Relaxed crystal structures

Mg2VO3 (Immm), relaxed in r2SCAN:
{"group": "Immm", "cell": {"a": 2.959, "b": 9.061, "c": 4.251}, "sites": [["V", "2a", 0, 0, 0], ["Mg", "4g", 0, 0.3338, 0], ["O", "2c", 0.5, 0.5, 0], ["O", "4h", 0, 0.3267, 0.5]]}

AcVO3 (C2/c), relaxed in HSE06:
{"group": "C2/c", "cell": {"a": 9.567, "b": 5.683, "c": 5.618, "beta": 125.1}, "sites": [["Ac", "4e", 0, 0.2486, 0.25], ["V", "4c", 0.25, 0.25, 0], ["O", "4e", 0, 0.7023, 0.25], ["O", "8f", 0.2268, 0.0244, 0.712]]}
